Relaxed crystal structures

In2O2(CO3) (Pbam), relaxed in r2SCAN:
{"group": "Pbam", "cell": {"a": 9.48, "b": 12.61, "c": 3.339}, "sites": [["In", "4g", 0.2219, 0.1024, 0], ["In", "4h", 0.0088, 0.3017, 0.5], ["C", "4g", 0.2132, 0.8587, 0], ["O", "4g", 0.1414, 0.9412, 0], ["O", "4g", 0.148, 0.3612, 0], ["O", "4g", 0.152, 0.7657, 0], ["O", "4h", 0.1042, 0.1605, 0.5], ["O", "4h", 0.1333, 0.581, 0.5]]}

Si8C6O7 (P-31m), relaxed in r2SCAN:
{"group": "P-31m", "cell": {"a": 5.322, "c": 10.541}, "sites": [["C", "2e", 0, 0, 0.0745], ["C", "4h", "1/3", "2/3", 0.0794], ["Si", "6k", 0.3293, 0, 0.1377], ["O", "6k", 0.2876, 0, 0.2929], ["Si", "2e", 0, 0, 0.3493], ["O", "1b", 0, 0, 0.5]]}

Si2C2O (R-3m), relaxed in r2SCAN:
{"group": "R-3m", "cell": {"a": 3.08, "c": 18.408}, "sites": [["C", "6c", 0, 0, 0.0445], ["Si", "6c", 0, 0, 0.4117], ["O", "3b", 0, 0, 0.5]]}

Nb2O4(CO3) (P-1), relaxed in r2SCAN:
{"group": "P-1", "cell": {"a": 7.788, "b": 8.595, "c": 3.944, "alpha": 92.61, "beta": 89.92, "gamma": 76.51}, "sites": [["Nb", "2i", 0.8343, 0.1615, 0.0748], ["Nb", "2i", 0.3343, 0.1547, 0.0707], ["C", "2i", 0.7607, 0.4602, 0.0127], ["O", "2i", 0.1069, 0.086, 0.0156], ["O", "2i", 0.5971, 0.0923, 0.0154], ["O", "2i", 0.9196, 0.3772, 0.0334], ["O", "2i", 0.6426, 0.3798, 0.0388], ["O", "2i", 0.7236, 0.6097, -0.0371], ["O", "2i", 0.8329, 0.1673, 0.5256], ["O", "2i", 0.3299, 0.1667, 0.5228]]}

Ti(CO3)2 (R-3), relaxed in r2SCAN:
{"group": "R-3", "cell": {"a": 4.774, "c": 16.02}, "sites": [["Ti", "3a", 0, 0, 0], ["C", "6c", 0, 0, 0.2644], ["O", "18f", 0.293, 0.0603, 0.2638]]}

TiO(CO3) (P212121), relaxed in r2SCAN:
{"group": "P2_12_12_1", "cell": {"a": 3.77, "b": 9.077, "c": 9.794}, "sites": [["Ti", "4a", 0.1083, 0.3611, 0.9425], ["C", "4a", 0.3693, 0.3915, 0.2262], ["O", "4a", 0.6147, 0.334, 0.9583], ["O", "4a", 0.1693, 0.4406, 0.1312], ["O", "4a", 0.5539, 0.2747, 0.2191], ["O", "4a", 0.3838, 0.4663, 0.3389]]}

Ti(CO3)2 (P-3), relaxed in r2SCAN:
{"group": "P-3", "cell": {"a": 4.77, "c": 5.021}, "sites": [["Ti", "1a", 0, 0, 0], ["C", "2d", "2/3", "1/3", 0.2196], ["O", "6g", 0.3743, 0.2756, 0.2211]]}

Nb2O3(CO3)2 (C2/m), relaxed in r2SCAN:
{"group": "C2/m", "cell": {"a": 14.921, "b": 6.191, "c": 3.901, "beta": 98.96}, "sites": [["Nb", "4i", 0.128, 0, 0.125], ["C", "4i", 0.1653, 0.5, 0.0049], ["O", "2a", 0, 0, 0], ["O", "4i", 0.14, 0, 0.5906], ["O", "8j", 0.1297, 0.3243, 0.0901], ["O", "4i", 0.2314, 0.5, 0.8364]]}

Nb2O3(CO3)2 (C2/m), relaxed in HSEsol:
{"group": "C2/m", "cell": {"a": 14.927, "b": 6.136, "c": 3.865, "beta": 98.29}, "sites": [["Nb", "4i", 0.1266, 0, 0.1179], ["C", "4i", 0.1661, 0.5, 0.0042], ["O", "2a", 0, 0, 0], ["O", "4i", 0.138, 0, 0.5828], ["O", "8j", 0.1294, 0.3237, 0.0823], ["O", "4i", 0.2347, 0.5, 0.8492]]}

Ti(CO3)2 (P-3), relaxed in HSEsol:
{"group": "P-3", "cell": {"a": 4.751, "c": 5.246}, "sites": [["Ti", "1a", 0, 0, 0], ["C", "2d", "2/3", "1/3", 0.2071], ["O", "6g", 0.3735, 0.2703, 0.2085]]}
